Relaxed point defects in Sb2O5 (P21)

Each is one defect in a periodic cell, named by the atoms that it adds and removes. Nearby atoms may have rearranged, and its site needn't be the most stable one. Unless it was free, the lattice is the bulk crystal's, which may come from another functional.

O in place of one Sb atom (O61Sb23, charge -1, atomic moments summing to 1.8 μB), loosely relaxed in r2SCAN:
84
Lattice="7.7924 -4.7542 -0.1738 7.7924 4.7542 -0.1738 2.247 0 14.1473" pbc="T T T"
O 9.752 1.045 0.087
O 2.031 1.003 0.204
O 8.349 -1.083 0.429
O 8.34 3.665 0.519
Sb 6.818 -2.354 0.891
Sb 6.755 2.416 0.884
O 12.942 1.478 1.212
O 5.173 1.318 1.307
O 11.139 -1.165 1.376
Sb 9.694 0.022 1.728
O 3.19 -1.146 1.797
O 7.956 -3.456 1.932
Sb 1.797 0.2 1.946
O 7.84 1.16 2.02
O 6.118 3.397 2.442
O 6.169 -1.245 2.5
Sb 12.19 -2.307 2.553
Sb 12.103 2.401 2.712
O 10.577 1.246 2.899
O 2.876 1.306 3.063
O 8.802 -0.901 3.19
Sb 7.218 0.102 3.633
O 8.793 4.207 3.56
O 15.649 0.333 3.875
O 13.142 1.15 3.898
O 5.443 0.949 4.023
O 11.765 -1.401 4.2
O 3.911 -1.358 4.486
O 8.502 -3.469 4.836
O 8.075 1.344 4.815
O 6.606 -1.066 5.246
O 14.339 -1.142 5.262
Sb 12.697 -0.15 5.327
Sb 4.804 -0.097 5.622
O 11.079 0.818 5.851
O 9.236 -1.324 6.148
O 3.211 0.877 6.089
O 9.251 3.454 6.219
Sb 7.695 2.344 6.423
Sb 7.692 -2.392 6.471
O 13.685 1.301 6.497
O 5.836 1.201 6.75
O 12.052 -1.114 7.098
O 4.238 -1.12 7.277
Sb 10.169 -0.072 7.312
O 8.649 1.067 7.547
O 8.59 -3.665 7.6
Sb 2.325 -0.053 7.551
O 6.861 -1.506 7.986
O 6.924 3.128 8.058
Sb 13.043 2.259 8.194
Sb 5.252 2.261 8.368
O 11.225 -3.38 8.546
O 11.241 1.383 8.523
O 9.789 -0.987 8.964
O 9.78 3.797 9.029
O 13.836 0.928 9.337
O 6.013 0.927 9.539
O 12.38 -1.417 9.798
O 4.592 -1.428 9.962
Sb 10.59 -2.287 10.14
Sb 10.595 2.454 10.137
O 8.973 -3.257 10.542
O 8.981 1.482 10.547
O 14.964 -1.148 10.713
O 7.167 -1.15 10.905
Sb 13.462 0.004 10.982
Sb 5.661 0.006 11.17
O 11.599 1.099 11.278
O 3.793 1.094 11.468
O 9.951 -1.218 11.743
O 9.96 3.511 11.754
Sb 8.093 -2.381 12.034
Sb 8.086 2.373 12.023
O 14.413 1.195 12.167
O 12.568 -0.955 12.405
O 6.624 1.191 12.351
O 4.766 -0.991 12.565
Sb 10.969 0.04 12.923
Sb 3.175 0.01 13.109
O 9.411 -3.512 13.296
O 9.418 1.263 13.306
O 8.031 3.394 13.648
O 8.034 -1.386 13.688

O in place of one Sb atom (O61Sb23, charge -3), loosely relaxed in r2SCAN:
84
Lattice="7.7924 -4.7542 -0.1738 7.7924 4.7542 -0.1738 2.247 0 14.1473" pbc="T T T"
O 9.971 0.881 0.064
O 2.032 0.954 0.304
O 8.404 3.589 0.487
O 8.5 -1.405 0.801
Sb 6.77 2.372 0.786
Sb 6.868 -2.35 0.866
O 13.05 1.411 1.217
O 5.187 1.388 1.411
O 11.243 -1.158 1.526
O 3.405 -1.154 1.648
Sb 9.649 -0.117 1.736
O 7.809 -3.719 2.044
Sb 1.896 -0.02 1.953
O 7.814 1.102 1.991
O 6.222 3.398 2.541
O 6.199 -1.31 2.558
Sb 12.118 2.355 2.618
O 10.586 1.23 2.808
Sb 4.334 2.355 2.835
O 2.8 1.229 3.099
O 8.85 3.834 3.29
O 8.877 -0.804 3.405
Sb 14.996 0.028 3.465
Sb 7.205 0.091 3.629
O 13.189 0.904 3.809
O 5.4 0.936 4.012
O 11.8 -1.506 4.334
O 4.001 -1.483 4.461
O 7.988 -3.354 4.758
O 7.966 1.464 4.759
O 14.377 -0.978 5.121
O 6.595 -0.961 5.282
Sb 12.556 -0.117 5.425
Sb 4.768 -0.126 5.605
O 10.915 0.811 5.79
O 3.136 0.814 6.019
O 9.231 -1.308 6.183
O 9.213 3.449 6.22
Sb 7.702 -2.424 6.403
Sb 7.676 2.331 6.432
O 13.556 1.303 6.483
O 5.753 1.307 6.694
O 12.024 -1.07 7.112
O 4.228 -1.101 7.255
Sb 10.102 -0.034 7.356
O 8.57 -3.686 7.565
Sb 2.316 -0.053 7.57
O 8.539 1.046 7.563
O 6.85 -1.526 7.902
O 6.847 3.235 7.94
Sb 13.034 2.268 8.2
O 11.185 1.447 8.409
Sb 5.229 2.295 8.411
O 11.213 -3.353 8.52
O 9.775 -0.984 8.954
O 9.772 3.761 9.011
O 13.885 0.911 9.247
O 6.051 0.95 9.487
O 12.379 -1.418 9.823
O 4.587 -1.322 9.879
Sb 10.577 -2.264 10.186
Sb 10.619 2.44 10.175
O 8.971 -3.314 10.487
O 8.936 1.59 10.533
O 7.184 -1.094 10.85
O 14.892 -1.101 10.798
Sb 13.462 0.197 11.016
O 11.751 1.169 11.011
Sb 5.682 0.04 11.148
O 3.839 1.088 11.462
O 9.969 -1.282 11.711
O 9.979 3.57 11.752
Sb 8.238 -2.246 11.984
O 14.524 1.354 12.132
Sb 8.096 2.427 12.098
O 6.577 1.262 12.324
O 4.812 -0.974 12.558
O 12.714 -0.754 12.608
Sb 3.22 0.015 13.11
O 11.678 0.062 13.156
O 9.483 -3.521 13.349
O 9.277 1.355 13.325
O 15.765 -1.229 13.56
O 8.082 -1.364 13.713

O in place of one Sb atom (O61Sb23, charge -2, atomic moments summing to 0.9 μB), loosely relaxed in r2SCAN:
84
Lattice="7.7924 -4.7542 -0.1738 7.7924 4.7542 -0.1738 2.247 0 14.1473" pbc="T T T"
O 9.99 0.852 0.026
O 2.014 0.979 0.306
O 8.41 3.595 0.491
O 8.465 -1.294 0.702
Sb 6.778 2.387 0.795
Sb 6.862 -2.342 0.86
O 13.044 1.415 1.216
O 5.192 1.406 1.413
O 11.207 -1.147 1.511
O 3.404 -1.147 1.638
Sb 9.62 -0.119 1.781
O 7.819 -3.675 2.043
Sb 1.903 -0.005 1.955
O 7.833 1.107 1.999
O 6.195 -1.294 2.54
O 6.217 3.422 2.531
Sb 12.12 2.368 2.614
Sb 12.124 -2.379 2.656
O 10.555 1.258 2.766
O 2.8 1.25 3.093
O 8.839 3.854 3.28
O 8.836 -0.849 3.398
Sb 14.99 0.052 3.463
Sb 7.185 0.095 3.641
O 13.174 0.915 3.804
O 5.387 0.947 4.01
O 11.782 -1.479 4.318
O 3.984 -1.477 4.455
O 7.987 -3.342 4.757
O 7.971 1.46 4.755
O 14.374 -0.974 5.114
O 6.578 -0.96 5.279
Sb 12.559 -0.115 5.431
Sb 4.752 -0.119 5.603
O 10.924 0.821 5.812
O 3.126 0.82 6.03
O 9.232 -1.305 6.182
O 9.21 3.451 6.221
Sb 7.704 -2.421 6.405
Sb 7.679 2.328 6.431
O 13.557 1.312 6.473
O 5.751 1.304 6.691
O 12.026 -1.075 7.118
O 4.217 -1.095 7.262
Sb 10.101 -0.041 7.361
O 8.563 -3.682 7.577
Sb 2.303 -0.054 7.577
O 8.549 1.053 7.57
O 6.851 -1.515 7.901
O 6.849 3.227 7.945
Sb 13.03 2.285 8.173
Sb 5.231 2.284 8.406
O 11.213 -3.347 8.53
O 11.209 1.418 8.454
O 9.781 -0.979 8.97
O 9.797 3.752 9.023
O 13.885 0.914 9.203
O 6.035 0.93 9.49
O 12.397 -1.412 9.84
O 4.61 -1.381 9.92
Sb 10.573 -2.276 10.185
Sb 10.636 2.422 10.184
O 8.966 -3.328 10.489
O 8.957 1.565 10.546
O 14.904 -1.129 10.792
O 7.201 -1.087 10.865
Sb 13.494 0.166 10.929
O 11.745 1.1 11.106
Sb 5.691 0.036 11.163
O 3.842 1.084 11.466
O 9.981 -1.312 11.727
O 9.995 3.546 11.76
Sb 8.23 -2.27 11.984
O 14.491 1.327 12.093
Sb 8.12 2.403 12.109
O 6.575 1.275 12.334
O 4.818 -0.973 12.577
O 12.756 -0.767 12.633
Sb 3.22 0.017 13.112
O 11.737 0.036 13.136
O 9.304 1.345 13.347
O 9.471 -3.528 13.351
O 8.057 -1.382 13.702
O 7.979 3.52 13.723

Sb in place of one O atom (O59Sb25, charge +1), loosely relaxed in r2SCAN:
84
Lattice="7.7924 -4.7542 -0.1738 7.7924 4.7542 -0.1738 2.247 0 14.1473" pbc="T T T"
O 9.714 1.022 0.109
O 1.938 1.021 0.297
O 8.378 -1.146 0.486
O 8.335 3.626 0.475
Sb 6.828 -2.349 0.891
Sb 6.784 2.432 0.886
O 13.021 1.423 1.219
O 11.206 -1.157 1.437
O 5.208 1.434 1.429
O 3.394 -1.17 1.617
Sb 9.766 0.042 1.755
Sb 1.959 0.039 1.948
O 7.854 -3.598 2.038
O 7.852 1.178 1.996
O 6.208 -1.254 2.492
O 6.207 3.499 2.523
Sb 12.132 -2.318 2.666
Sb 4.356 -2.347 2.808
O 10.661 1.244 2.934
O 2.86 1.255 3.11
O 8.842 -0.876 3.186
O 8.847 3.862 3.214
Sb 15.037 0.09 3.466
Sb 7.242 0.123 3.567
O 13.267 0.977 3.833
O 5.474 1.005 3.997
O 11.809 -1.395 4.314
O 4.023 -1.435 4.461
O 8.158 -3.367 4.739
O 8.107 1.408 4.708
O 14.445 -1.005 5.105
O 6.657 -0.951 5.19
Sb 4.858 -0.095 5.546
Sb 12.617 -0.068 5.456
O 3.25 0.881 5.944
O 11.025 0.891 5.954
O 9.372 -1.321 6.182
O 9.292 3.415 6.194
Sb 7.771 -2.354 6.298
Sb 7.736 2.3 6.338
O 13.743 1.28 6.444
O 5.847 1.332 6.668
O 12.104 -1.08 7.138
O 4.301 -1.057 7.27
Sb 2.484 -0.083 7.42
Sb 10.105 -0.015 7.426
O 8.665 -3.744 7.488
O 8.514 1.044 7.544
O 7.005 -1.456 7.803
O 6.92 3.186 7.993
Sb 5.394 -2.446 8.43
Sb 5.201 2.201 8.362
O 11.176 -3.454 8.491
O 11.003 1.397 8.629
O 9.693 -1.075 8.983
Sb 15.523 0.049 9.032
O 9.543 3.863 8.975
O 6.008 0.85 9.47
O 12.356 -1.541 9.755
O 4.318 -1.236 10.005
Sb 10.591 -2.292 10.152
Sb 10.49 2.453 10.208
O 8.828 1.543 10.544
O 8.909 -3.283 10.552
O 14.967 -1.075 10.77
O 6.964 -1.309 10.889
Sb 13.338 0.31 11.122
Sb 5.544 -0.001 11.151
O 3.724 1.113 11.5
O 11.366 1.251 11.51
O 9.851 -1.24 11.731
O 9.835 3.593 11.76
Sb 8.047 -2.316 12.122
Sb 8.016 2.363 12.099
O 6.542 1.18 12.311
O 12.463 -0.903 12.378
O 14.529 1.16 12.454
O 4.731 -0.956 12.629
Sb 10.86 0.012 12.991
Sb 3.134 0.009 13.144
O 9.416 -3.466 13.333
O 9.314 1.239 13.371
O 8.082 -1.278 13.736
O 7.972 3.402 13.715

Sb in place of one O atom (O59Sb25, charge +3), loosely relaxed in r2SCAN:
84
Lattice="7.7924 -4.7542 -0.1738 7.7924 4.7542 -0.1738 2.247 0 14.1473" pbc="T T T"
Sb 12.086 0.059 -0.241
O 9.957 0.909 0.115
O 1.993 1.014 0.265
O 8.488 -1.106 0.47
O 8.47 3.551 0.451
Sb 6.921 -2.363 0.78
Sb 6.95 2.365 0.905
O 13.006 1.417 1.169
O 5.301 1.425 1.35
O 11.306 -1.052 1.356
O 3.449 -1.172 1.609
Sb 1.978 0.019 1.913
Sb 9.668 0.01 1.869
O 7.853 -3.611 2.009
O 7.908 1.081 2.06
O 6.252 3.504 2.449
O 6.233 -1.328 2.46
Sb 4.455 2.352 2.823
Sb 4.383 -2.318 2.854
O 10.684 1.231 2.891
O 2.832 1.374 2.962
O 8.868 3.877 3.199
O 8.837 -0.979 3.275
Sb 15.065 0.11 3.484
Sb 7.222 0.008 3.706
O 13.25 1.002 3.792
O 5.427 0.927 3.966
O 11.757 -1.358 4.163
O 3.9 -1.391 4.441
O 8.079 -3.332 4.786
O 8.031 1.388 4.766
O 14.358 -0.995 5.033
O 6.518 -1.048 5.236
Sb 12.569 -0.092 5.392
Sb 4.733 -0.109 5.595
O 10.967 0.873 5.838
O 3.159 0.899 6.041
O 9.153 -1.219 6.13
O 9.162 3.551 6.121
Sb 7.705 -2.425 6.43
Sb 7.716 2.342 6.408
O 13.598 1.275 6.506
O 5.803 1.247 6.628
O 11.977 -1.122 7.033
O 4.174 -1.09 7.25
Sb 10.088 -0.045 7.325
Sb 2.27 -0.025 7.521
O 8.649 1.176 7.615
O 8.592 -3.605 7.653
O 6.836 -1.478 7.899
O 6.789 3.224 7.89
Sb 13.022 2.32 8.131
Sb 5.18 2.218 8.249
O 11.186 -3.368 8.53
O 11.292 1.353 8.541
O 9.776 -0.933 8.99
O 9.738 3.777 8.981
O 13.942 1.077 9.346
O 6.035 1.003 9.458
O 12.372 -1.448 9.735
O 4.598 -1.384 9.93
Sb 10.484 -2.301 10.133
Sb 10.619 2.484 10.082
O 9.021 1.472 10.512
O 8.904 -3.212 10.631
Sb 13.336 -0.08 10.706
O 7.236 -0.932 10.903
O 15.087 -0.801 10.986
Sb 5.65 0.112 11.102
O 11.687 1.106 11.275
O 3.786 1.112 11.44
O 10.136 -1.227 11.754
O 9.983 3.481 11.754
Sb 7.662 -2.473 11.969
Sb 8.149 2.395 11.954
O 6.556 1.415 12.256
O 4.838 -0.927 12.541
O 12.783 -0.824 12.455
Sb 10.989 0.017 12.899
Sb 3.214 0.026 13.083
O 9.505 1.28 13.334
O 9.409 -3.676 13.408
O 8.189 -1.385 13.591
O 8.069 3.32 13.714

Sb in place of one O atom (O59Sb25, charge +5), loosely relaxed in r2SCAN:
84
Lattice="7.7924 -4.7542 -0.1738 7.7924 4.7542 -0.1738 2.247 0 14.1473" pbc="T T T"
O 9.954 0.962 0.128
O 1.912 1.039 0.25
O 8.451 -1.075 0.438
O 8.401 3.598 0.419
Sb 6.919 -2.319 0.92
Sb 6.915 2.392 0.92
O 13 1.398 1.171
O 11.337 -0.968 1.274
O 5.276 1.438 1.333
O 3.434 -1.197 1.601
Sb 1.99 0.027 1.901
Sb 9.67 0.022 1.872
O 7.844 -3.625 2.018
O 7.894 1.087 2.044
O 6.19 -1.315 2.49
O 6.246 3.508 2.465
O 10.598 -3.31 2.718
Sb 4.46 2.37 2.821
Sb 4.348 -2.341 2.881
O 10.653 1.222 2.936
O 8.796 -1.017 3.21
O 8.872 3.871 3.17
Sb 15.078 0.089 3.517
Sb 7.229 0.024 3.713
O 13.264 1.005 3.807
O 5.436 0.939 3.968
O 11.724 -1.322 4.129
O 3.87 -1.377 4.433
O 8.111 -3.367 4.816
O 8.082 1.372 4.761
O 14.347 -1.04 5.03
O 6.524 -1.07 5.219
Sb 12.583 -0.117 5.399
Sb 4.755 -0.136 5.585
O 11 0.863 5.862
O 3.197 0.893 6.018
O 9.127 -1.194 6.115
O 9.133 3.565 6.057
Sb 7.713 -2.438 6.443
Sb 7.747 2.307 6.404
O 13.628 1.235 6.533
O 5.866 1.186 6.635
O 12.001 -1.174 7.04
O 4.169 -1.132 7.231
Sb 10.105 -0.075 7.316
Sb 2.279 -0.063 7.453
O 8.718 1.199 7.64
O 8.691 -3.553 7.672
O 6.836 -1.493 7.913
O 6.837 3.193 7.902
Sb 13.024 2.296 8.136
Sb 5.254 2.159 8.231
O 11.276 -3.471 8.484
O 11.299 1.316 8.571
O 9.777 -0.987 8.996
O 9.714 3.801 8.95
O 13.934 1.068 9.388
O 6.096 0.971 9.512
O 12.368 -1.522 9.719
O 4.565 -1.382 9.928
Sb 10.537 -2.429 9.98
Sb 10.568 2.493 10.04
O 8.972 1.499 10.523
O 8.923 -3.267 10.625
Sb 13.251 -0.108 10.673
O 7.063 -1.279 10.976
O 15.015 -0.716 11.088
Sb 5.636 0.04 11.114
O 11.637 1.102 11.276
O 3.77 1.118 11.428
O 10.08 -1.188 11.717
O 9.93 3.52 11.734
Sb 8.106 2.446 11.96
Sb 8.351 -2.109 12.052
O 6.628 1.288 12.26
O 12.723 -0.813 12.461
O 4.795 -0.935 12.56
Sb 10.991 0.103 12.927
Sb 3.184 0.02 13.07
O 9.363 -3.492 13.332
O 9.467 1.316 13.326
O 8.008 3.395 13.729
O 8.07 -1.315 13.766
Sb 14.319 0.156 13.864

Sb in place of one O atom (O59Sb25, charge +7), loosely relaxed in r2SCAN:
84
Lattice="7.7924 -4.7542 -0.1738 7.7924 4.7542 -0.1738 2.247 0 14.1473" pbc="T T T"
O 9.607 1.337 -0.046
O 2.059 1.042 0.289
O 8.355 3.746 0.398
O 8.426 -0.871 0.525
Sb 6.863 2.511 0.641
Sb 6.955 -2.177 0.852
O 11.269 -0.661 1.216
O 3.519 -1.134 1.544
O 13.259 1.548 1.452
Sb 9.675 0.468 1.627
Sb 1.949 -0.096 1.824
O 8.066 -3.367 1.984
O 5.291 1.651 2.045
O 7.821 1.518 2.094
O 14.189 -0.972 2.192
Sb 11.393 -2.098 2.396
O 6.664 -1.21 2.766
Sb 4.407 -2.216 2.87
O 10.596 1.511 2.958
O 9.505 -0.889 3.118
O 2.704 1.153 3.143
Sb 15.086 0.454 3.307
O 8.793 3.981 3.253
Sb 6.528 2.219 3.55
O 13.23 0.963 3.933
O 12.403 -1.844 4.082
Sb 7.943 -0.998 4.246
O 4.218 -0.845 4.19
O 7.547 1.056 4.713
O 8.023 -3.008 4.755
O 14.582 -1.102 4.912
Sb 12.701 -0.196 5.491
O 6.474 -1.247 5.555
O 10.972 0.641 5.697
Sb 4.821 -0.223 5.888
O 8.997 -1.208 6.003
O 3.187 0.76 6.137
O 9.295 3.325 6.176
O 13.647 1.136 6.644
O 5.813 1.313 6.673
Sb 7.782 2.315 6.68
Sb 7.663 -2.507 6.792
O 11.983 -1.249 7.015
O 4.153 -1.33 7.316
Sb 10.203 -0.08 7.369
O 8.536 -3.904 7.628
Sb 2.358 -0.166 7.643
O 8.535 0.86 7.574
O 6.751 3.28 7.956
O 6.754 -1.57 8.169
Sb 12.968 2.134 8.368
Sb 5.186 2.236 8.49
O 11.209 -3.516 8.589
O 11.164 1.254 8.557
O 9.604 -1.33 8.67
O 9.593 3.559 8.958
O 13.846 0.851 9.43
O 6.07 0.902 9.519
O 12.21 -1.375 9.748
O 4.46 -1.42 9.956
Sb 10.488 -2.319 10.139
Sb 10.507 2.477 10.259
O 8.929 -3.309 10.633
O 14.805 -1.256 10.645
O 8.95 1.41 10.606
O 7.067 -1.254 10.883
Sb 13.463 0.022 11.107
Sb 5.64 -0.025 11.167
O 11.591 1.133 11.292
O 3.802 1.154 11.441
O 9.875 -1.173 11.705
O 9.845 3.558 11.82
Sb 7.943 2.331 11.976
Sb 8.037 -2.357 12.089
O 14.478 1.11 12.321
O 6.568 1.107 12.41
O 12.516 -0.939 12.485
O 4.692 -0.978 12.56
Sb 10.911 0.082 12.847
Sb 3.189 0.141 13.035
O 9.301 1.23 13.311
O 9.477 -3.395 13.386
O 8.051 -1.292 13.741
O 7.792 3.306 13.701

Sb in place of one O atom (O59Sb25, charge +2, atomic moments summing to 0.9 μB), loosely relaxed in r2SCAN:
84
Lattice="7.7924 -4.7542 -0.1738 7.7924 4.7542 -0.1738 2.247 0 14.1473" pbc="T T T"
O 9.727 1.011 0.098
O 1.938 1.027 0.294
O 8.369 -1.15 0.481
O 8.344 3.63 0.47
Sb 6.819 -2.351 0.892
Sb 6.797 2.435 0.889
O 13.012 1.422 1.222
O 11.203 -1.162 1.424
O 5.22 1.431 1.414
O 3.388 -1.171 1.616
Sb 9.77 0.041 1.757
Sb 1.954 0.04 1.949
O 7.851 -3.595 2.042
O 7.861 1.173 1.995
O 6.209 -1.261 2.506
O 6.206 3.5 2.522
Sb 12.133 -2.323 2.647
Sb 4.347 -2.341 2.811
O 10.663 1.238 2.941
O 2.866 1.247 3.11
O 8.849 -0.887 3.187
O 8.843 3.868 3.22
Sb 15.031 0.091 3.469
Sb 7.253 0.114 3.572
O 13.265 0.981 3.857
O 5.488 1 3.994
O 11.801 -1.416 4.304
O 4.022 -1.437 4.474
O 8.118 1.396 4.717
O 8.126 -3.376 4.78
O 14.438 -1.005 5.113
O 6.655 -0.953 5.232
Sb 12.6 -0.092 5.443
Sb 4.861 -0.086 5.537
O 11.007 0.874 5.937
O 3.26 0.894 5.955
O 9.323 -1.341 6.208
O 9.297 3.42 6.201
Sb 7.722 -2.366 6.334
Sb 7.741 2.302 6.336
O 13.69 1.249 6.519
O 5.853 1.329 6.675
O 12.089 -1.087 7.135
O 4.302 -1.062 7.275
Sb 2.492 -0.076 7.416
Sb 10.093 -0.029 7.404
O 8.671 -3.744 7.504
O 8.521 1.051 7.558
O 6.965 -1.542 7.913
O 6.929 3.198 7.989
Sb 13.083 2.284 8.27
Sb 5.213 2.216 8.357
O 11.187 -3.426 8.499
O 11.042 1.437 8.595
O 9.722 -1.024 9.006
Sb 15.557 0.062 9.013
O 9.58 3.873 8.978
O 6.018 0.888 9.488
O 12.374 -1.488 9.76
O 4.364 -1.264 9.975
Sb 10.602 -2.275 10.155
Sb 10.496 2.467 10.21
O 8.919 -3.267 10.542
O 8.829 1.569 10.533
O 14.937 -1.068 10.768
O 6.987 -1.28 10.878
Sb 13.315 0.234 11.085
Sb 5.572 0.018 11.157
O 11.407 1.205 11.445
O 3.736 1.119 11.485
O 9.858 -1.232 11.734
O 9.845 3.598 11.748
Sb 8.049 -2.309 12.106
Sb 8.018 2.372 12.105
O 6.549 1.193 12.332
O 14.48 1.173 12.349
O 12.464 -0.928 12.369
O 4.721 -0.956 12.598
Sb 10.865 0.005 12.997
Sb 3.138 0.023 13.142
O 9.398 -3.47 13.321
O 9.339 1.254 13.348
O 8.06 -1.293 13.73
O 7.989 3.414 13.712

Sb in place of one O atom (O59Sb25, charge +4, atomic moments summing to 0.8 μB), loosely relaxed in r2SCAN:
84
Lattice="7.7924 -4.7542 -0.1738 7.7924 4.7542 -0.1738 2.247 0 14.1473" pbc="T T T"
O 9.939 0.922 0.096
O 1.981 1.012 0.265
O 8.441 3.572 0.436
O 8.496 -1.112 0.465
Sb 6.939 -2.352 0.872
Sb 6.93 2.385 0.908
O 13.004 1.394 1.155
O 11.336 -0.992 1.303
O 5.285 1.439 1.333
O 3.456 -1.19 1.607
Sb 1.998 0.014 1.914
Sb 9.67 0.018 1.857
O 7.859 -3.633 2.025
O 7.895 1.076 2.04
O 6.222 -1.346 2.49
O 6.26 3.499 2.466
Sb 4.46 2.369 2.815
Sb 4.375 -2.341 2.866
O 10.667 1.229 2.905
O 2.822 1.414 2.925
O 8.823 -0.993 3.239
O 8.884 3.866 3.192
Sb 15.081 0.088 3.51
Sb 7.229 0.015 3.71
O 13.262 0.999 3.799
O 5.43 0.925 3.956
O 11.745 -1.338 4.143
O 3.891 -1.396 4.436
O 8.095 -3.35 4.802
O 8.054 1.385 4.761
O 14.353 -1.017 5.039
O 6.526 -1.058 5.231
Sb 12.575 -0.101 5.397
Sb 4.744 -0.128 5.584
O 10.981 0.868 5.85
O 3.177 0.891 6.022
O 9.145 -1.215 6.127
O 9.152 3.55 6.085
Sb 7.707 -2.432 6.438
Sb 7.731 2.324 6.409
O 13.61 1.252 6.534
O 5.832 1.217 6.62
O 11.985 -1.149 7.031
O 4.176 -1.108 7.242
Sb 10.096 -0.061 7.321
Sb 2.273 -0.046 7.483
O 8.678 1.181 7.627
O 8.63 -3.593 7.656
O 6.839 -1.487 7.912
O 6.805 3.206 7.896
Sb 13.024 2.315 8.148
Sb 5.207 2.182 8.225
O 11.22 -3.419 8.497
O 11.3 1.334 8.559
O 9.784 -0.951 8.999
O 9.719 3.777 8.953
O 13.934 1.118 9.436
O 6.051 0.985 9.469
O 12.358 -1.494 9.717
O 4.573 -1.377 9.936
Sb 10.503 -2.374 10.053
Sb 10.585 2.49 10.062
O 8.974 1.509 10.514
O 8.92 -3.285 10.573
Sb 13.263 -0.108 10.688
O 7.215 -1.005 10.901
O 15.033 -0.723 11.062
Sb 5.649 0.087 11.104
O 11.618 1.069 11.271
O 3.786 1.118 11.437
O 10.011 -1.277 11.75
O 9.96 3.509 11.746
Sb 8.067 -2.286 12.034
Sb 8.119 2.445 11.96
O 6.566 1.396 12.249
O 12.715 -0.84 12.449
O 4.835 -0.934 12.546
Sb 10.937 0.016 12.905
Sb 3.217 0.021 13.081
O 9.472 1.307 13.323
O 9.424 -3.574 13.382
O 8.189 -1.29 13.744
O 8.032 3.386 13.727
Sb 14.303 0.138 13.861
